Relaxed structures from a DFT study of interstitial O at the Σ5 (310)[001] symmetric tilt grain boundary in fluorite NiSi2

They can include metastable forms and reference structures, such as a clean host or a free molecule. Learned potentials proposed many of the starting structures, and made any amorphous part.

A slab (Ni56OSi112), relaxed in r2SCAN with the first 26 atoms held:
169
Lattice="5.3861 8.5162 0 -5.3861 8.5162 0 0 0 37.64" pbc="T T F"
Ni -0.23 6.217 18.13
Ni -0.23 14.733 18.13
Si -4.056 10.479 18.212
Si 1.33 10.479 18.212
Si -1.439 10.577 18.234
Si 3.947 10.577 18.234
Si -1.525 4.531 19.101
Si -1.525 13.046 19.101
Si 1.354 4.805 19.171
Ni -2.628 8.946 19.198
Ni 2.758 8.946 19.198
Si 1.354 13.321 19.171
Ni -4.043 7.02 19.839
Si -1.496 6.996 19.829
Ni 1.343 7.019 19.839
Si 3.89 6.996 19.829
Si 0.082 2.97 19.974
Si 0.082 11.487 19.974
Ni -2.606 5.163 21.07
Ni 2.78 5.162 21.07
Si -3.947 8.991 21.174
Si 1.439 8.991 21.174
Si -1.452 9.127 21.224
Si 3.934 9.127 21.224
Ni 0.034 2.175 22.011
Ni 0.034 10.691 22.011
Si 2.424 4 6.224
Si 2.465 12.649 6.439
Si 1.159 2.179 6.982
Si 1.213 10.838 7.167
Si -1.075 3.056 7.5
Si -1.001 11.65 7.468
Si 0.691 4.657 7.825
Si 0.773 13.329 8.037
Ni -0.202 0.861 8.107
Ni -0.068 9.351 8.134
Ni -2.952 11.692 8.551
Si -4.039 7.846 8.88
Si -1.608 7.808 8.879
Si 1.376 7.773 8.901
Si 3.774 7.77 8.915
Ni 2.501 11.956 8.931
Ni -0.083 6.115 9.646
Si -4.233 10.28 9.713
Si -1.469 10.281 9.651
Si 3.9 10.309 9.736
Ni -0.01 14.712 9.75
Si 1.193 10.3 9.764
O 2.675 4.522 9.922
Si -1.505 4.468 10.478
Si 1.267 12.947 10.553
Si 1.156 4.562 10.673
Ni -2.816 8.744 10.75
Ni 2.552 8.743 10.772
Si -1.3 13.176 10.806
Ni -0.089 2.776 11.437
Si -1.441 6.999 11.352
Si 1.176 7.019 11.422
Si 3.962 7.071 11.43
Ni -0.164 11.288 11.434
Si -4.159 7.053 11.453
Ni -2.812 5.346 12.29
Si -1.49 9.629 12.34
Si 3.924 9.634 12.344
Si -4.157 9.615 12.353
Si 1.187 9.612 12.353
Ni 2.581 5.46 12.477
Si -1.458 3.656 13.092
Si 1.243 3.678 13.13
Ni -0.17 7.897 13.143
Si -1.491 12.177 13.145
Si 1.219 12.167 13.116
Ni -0.13 16.438 13.175
Si -1.511 6.227 14.004
Ni -2.817 10.509 14.045
Ni 2.568 10.506 14.025
Si 1.231 14.746 13.985
Si 1.208 6.283 14.072
Si 3.896 6.294 14.101
Ni -0.134 4.524 14.79
Si 1.195 8.797 14.848
Ni -0.122 13.043 14.792
Si -4.172 8.805 14.864
Si -1.48 8.791 14.859
Si 3.913 8.803 14.879
Si -1.46 2.856 15.689
Si 1.213 2.864 15.699
Ni -2.865 7.127 15.717
Si -1.458 11.375 15.701
Si 1.218 11.376 15.697
Ni 2.514 7.171 15.784
Ni -0.096 1.152 16.541
Si -1.499 5.404 16.477
Si 1.179 5.409 16.52
Ni -0.103 9.665 16.531
Si -1.499 13.928 16.486
Si 1.187 13.915 16.518
Ni -2.83 12.261 17.334
Ni 2.559 12.252 17.337
Si -1.475 7.992 17.384
Si 3.917 8.007 17.41
Si -4.135 7.937 17.593
Si 1.246 7.95 17.62
Si -4.003 6.657 22.082
Si 1.384 6.656 22.083
Si -1.302 6.674 22.176
Si 4.083 6.676 22.176
Si -1.335 3.992 22.71
Si 1.429 3.997 22.71
Si -1.336 12.508 22.71
Si 1.429 12.513 22.71
Ni -2.645 8.306 23.073
Ni 2.741 8.307 23.075
Ni 0.05 5.703 23.705
Si -4.003 10.021 23.745
Si 1.383 10.02 23.746
Ni 0.05 14.219 23.704
Si -1.296 10.025 23.768
Si 4.09 10.024 23.768
Si -4.013 7.4 24.64
Si 1.373 7.4 24.641
Ni -2.651 11.719 24.561
Ni 2.735 11.719 24.56
Si -1.278 7.413 24.668
Si 4.108 7.413 24.669
Ni 0.055 0.623 25.442
Si 1.382 4.85 25.398
Si -1.29 4.852 25.393
Ni 0.054 9.139 25.442
Si -1.29 13.368 25.392
Si 1.382 13.366 25.397
Si -1.313 2.314 26.279
Si 1.408 2.314 26.28
Ni -2.649 6.516 26.29
Ni 2.737 6.516 26.29
Si -1.313 10.83 26.28
Si 1.408 10.83 26.279
Ni 0.044 3.988 27.087
Si -3.962 8.265 27.103
Si -1.329 8.265 27.104
Si 1.424 8.265 27.103
Si 4.057 8.265 27.103
Ni 0.044 12.505 27.086
Ni -2.643 9.941 27.924
Ni 2.744 9.941 27.924
Si -1.293 5.669 27.983
Si 1.383 5.668 27.982
Si -1.293 14.185 27.983
Si 1.383 14.185 27.982
Ni 0.045 7.409 28.638
Ni 0.045 15.926 28.638
Si -1.333 3.155 28.884
Si 1.426 3.152 28.878
Si -1.333 11.671 28.884
Si 1.426 11.668 28.878
Ni -2.649 4.89 29.619
Ni 2.737 4.889 29.619
Si -3.997 9.032 29.715
Si -1.296 9.034 29.721
Si 1.389 9.032 29.714
Si 4.09 9.034 29.72
Ni 0.049 2.181 30.316
Ni 0.049 10.697 30.316
Si -1.156 6.487 30.468
Si 1.247 6.485 30.469
Si -1.157 15.003 30.468
Si 1.247 15.001 30.469
Ni -2.648 7.995 31.139
Ni 2.738 7.996 31.139

A slab (Ni56OSi112), relaxed in r2SCAN with the first 26 atoms held:
169
Lattice="5.3861 8.5162 0 -5.3861 8.5162 0 0 0 37.64" pbc="T T F"
Ni -0.23 6.217 18.13
Ni -0.23 14.733 18.13
Si -4.056 10.479 18.212
Si 1.33 10.479 18.212
Si -1.439 10.577 18.234
Si 3.947 10.577 18.234
Si -1.525 4.531 19.101
Si -1.525 13.046 19.101
Si 1.354 4.805 19.171
Ni -2.628 8.946 19.198
Ni 2.758 8.946 19.198
Si 1.354 13.321 19.171
Ni -4.043 7.02 19.839
Si -1.496 6.996 19.829
Ni 1.343 7.019 19.839
Si 3.89 6.996 19.829
Si 0.082 2.97 19.974
Si 0.082 11.487 19.974
Ni -2.606 5.163 21.07
Ni 2.78 5.162 21.07
Si -3.947 8.991 21.174
Si 1.439 8.991 21.174
Si -1.452 9.127 21.224
Si 3.934 9.127 21.224
Ni 0.034 2.175 22.011
Ni 0.034 10.691 22.011
Si 2.533 4.287 6.516
Si 2.552 12.736 6.501
Si 1.292 2.469 7.267
Si 1.219 10.972 7.254
Si -0.981 3.198 7.634
Si -0.999 11.794 7.654
Si 0.793 4.905 8.058
O 2.6 7.499 8.056
Si 0.861 13.453 8.058
Ni -0.057 1.038 8.233
Ni -0.176 9.567 8.217
Si -4.034 7.891 8.904
Si -1.606 7.896 8.895
Si 1.223 7.918 8.928
Si 3.94 7.915 8.972
Ni 2.546 12.036 8.99
Ni -2.84 12.095 9.012
Ni -0.11 6.233 9.727
Si -4.135 10.413 9.849
Si -1.502 10.404 9.818
Si 1.23 10.376 9.806
Si 3.906 10.384 9.789
Ni -0.035 14.748 9.762
Si -1.482 4.528 10.549
Si 1.203 4.503 10.598
Si 1.239 12.999 10.599
Si -1.451 13.055 10.55
Ni -2.825 8.786 10.794
Ni 2.565 8.759 10.761
Si 1.205 7.04 11.426
Si 3.931 7.028 11.403
Si -1.458 7.056 11.4
Ni -0.134 2.794 11.504
Si -4.174 7.069 11.461
Ni -0.11 11.304 11.499
Ni -2.815 5.386 12.325
Ni 2.563 5.375 12.321
Si -4.195 9.619 12.383
Si -1.455 9.636 12.371
Si 1.218 9.618 12.379
Si 3.905 9.637 12.37
Si -1.488 3.676 13.135
Si -1.482 12.184 13.127
Si 1.232 3.667 13.151
Ni -0.139 7.901 13.163
Si 1.236 12.189 13.15
Ni -0.167 16.423 13.171
Si -1.501 6.245 14.021
Si 1.224 6.241 14.01
Si 3.872 6.241 14.027
Ni -2.816 10.5 14.049
Si 1.215 14.762 14.003
Ni 2.569 10.511 14.061
Ni -0.13 4.533 14.802
Ni -0.136 13.05 14.798
Si -4.185 8.795 14.865
Si -1.47 8.789 14.874
Si 1.205 8.796 14.864
Si 3.908 8.794 14.884
Si -1.454 2.859 15.704
Si 1.21 2.861 15.705
Ni -2.866 7.131 15.723
Ni 2.518 7.133 15.733
Si -1.456 11.372 15.7
Si 1.207 11.381 15.708
Ni -0.097 1.147 16.544
Si -1.499 5.408 16.483
Si 1.181 5.404 16.522
Ni -0.1 9.662 16.541
Si -1.499 13.924 16.485
Si 1.18 13.919 16.519
Ni -2.829 12.256 17.334
Ni 2.555 12.258 17.337
Si -1.477 7.993 17.391
Si 3.911 7.994 17.393
Si -4.135 7.939 17.601
Si 1.249 7.938 17.603
Si -4.003 6.657 22.082
Si 1.383 6.657 22.083
Si -1.304 6.676 22.176
Si 4.082 6.676 22.176
Si -1.335 3.993 22.71
Si 1.429 3.998 22.709
Si -1.335 12.509 22.71
Si 1.429 12.514 22.709
Ni -2.646 8.309 23.074
Ni 2.74 8.309 23.074
Ni 0.049 5.705 23.704
Si -4.003 10.023 23.746
Si 1.383 10.022 23.745
Ni 0.049 14.221 23.704
Si -1.297 10.027 23.768
Si 4.09 10.026 23.768
Si -4.014 7.402 24.64
Si 1.372 7.402 24.64
Ni -2.652 11.722 24.56
Ni 2.735 11.722 24.56
Si -1.279 7.415 24.668
Si 4.108 7.415 24.668
Ni 0.054 0.625 25.442
Si -1.29 4.854 25.392
Si 1.382 4.852 25.398
Ni 0.053 9.142 25.442
Si -1.29 13.37 25.392
Si 1.382 13.368 25.397
Si -1.314 2.316 26.279
Si 1.407 2.317 26.28
Ni -2.649 6.518 26.289
Ni 2.737 6.519 26.289
Si -1.314 10.832 26.279
Si 1.407 10.833 26.279
Ni 0.044 3.991 27.086
Si -3.963 8.267 27.103
Si -1.329 8.268 27.103
Si 1.423 8.268 27.102
Si 4.057 8.268 27.103
Ni 0.044 12.507 27.086
Ni -2.643 9.943 27.924
Ni 2.743 9.944 27.924
Si -1.293 5.672 27.982
Si 1.382 5.671 27.982
Si -1.293 14.188 27.982
Si 1.382 14.188 27.982
Ni 0.044 7.412 28.637
Ni 0.044 15.928 28.637
Si -1.334 3.158 28.884
Si 1.425 3.155 28.878
Si -1.334 11.674 28.884
Si 1.426 11.672 28.878
Ni -2.649 4.893 29.619
Ni 2.736 4.892 29.618
Si -3.997 9.035 29.715
Si -1.296 9.036 29.721
Si 1.389 9.035 29.714
Si 4.09 9.037 29.72
Ni 0.048 2.184 30.315
Ni 0.048 10.7 30.315
Si -1.156 6.49 30.467
Si 1.247 6.488 30.468
Si -1.158 15.006 30.467
Si 1.245 15.004 30.468
Ni -2.649 7.997 31.139
Ni 2.737 7.999 31.139
